Relaxed surfaces of HfN (Fm-3m)

Miller indices refer to the conventional cell with roughly a = 4.5 Å. A slab's termination, or an adsorbate's site, needn't be the most stable one. Unless it was free, the lattice is the bulk crystal's, which may come from another functional.

A (100) slab with CO added as an adsorbate (CHf16N16O), relaxed in RPBE with the first 16 atoms held:
34
Lattice="6.4688 0 0 0 6.4688 0 0 0 21.8612" pbc="T T F"
N 1.617 1.617 6.189
N 4.852 1.617 6.189
N 1.617 4.852 6.189
N 4.852 4.852 6.189
Hf 0 0 6.358
Hf 3.234 0 6.358
Hf 0 3.234 6.358
Hf 3.234 3.234 6.358
N 0 0 8.508
N 3.234 0 8.508
N 0 3.234 8.508
N 3.234 3.234 8.508
Hf 1.617 1.617 8.56
Hf 4.852 1.617 8.56
Hf 1.617 4.852 8.56
Hf 4.852 4.852 8.56
Hf 0.021 0.021 10.794
Hf 3.213 0.021 10.794
N 1.617 1.617 10.827
Hf 0.021 3.213 10.794
Hf 3.213 3.213 10.794
N 4.852 1.617 10.873
N 1.617 4.851 10.873
N 4.852 4.851 10.855
Hf 4.852 1.616 13.011
Hf 1.617 4.851 13.011
Hf 4.852 4.851 12.975
Hf 1.618 1.616 13.149
N 3.263 3.261 13.115
N 6.442 3.261 13.115
N 3.263 6.439 13.115
N 6.442 6.44 13.115
C 1.623 1.61 15.405
O 1.628 1.604 16.573

A (100) slab with CO added as an adsorbate (CHf16N16O), relaxed in RPBE with the first 16 atoms held:
34
Lattice="6.4688 0 0 0 6.4688 0 0 0 21.8612" pbc="T T F"
N 1.617 1.617 6.189
N 4.852 1.617 6.189
N 1.617 4.852 6.189
N 4.852 4.852 6.189
Hf 0 0 6.358
Hf 3.234 0 6.358
Hf 0 3.234 6.358
Hf 3.234 3.234 6.358
N 0 0 8.508
N 3.234 0 8.508
N 0 3.234 8.508
N 3.234 3.234 8.508
Hf 1.617 1.617 8.56
Hf 4.852 1.617 8.56
Hf 1.617 4.852 8.56
Hf 4.852 4.852 8.56
Hf 0.039 3.234 10.787
Hf 3.195 3.234 10.787
Hf 0.037 6.461 10.787
Hf 3.197 6.461 10.787
N 1.617 1.632 10.899
N 4.852 1.618 10.86
N 1.617 4.833 10.874
N 4.852 4.85 10.889
N 3.344 0.016 13.027
N 6.359 0.016 13.027
Hf 4.851 1.627 12.98
Hf 4.852 4.846 13.007
N 3.255 3.223 13.122
N 6.448 3.223 13.122
Hf 1.617 1.51 13.195
Hf 1.617 4.928 13.196
C 1.617 6.255 14.936
O 1.616 0.903 15.46
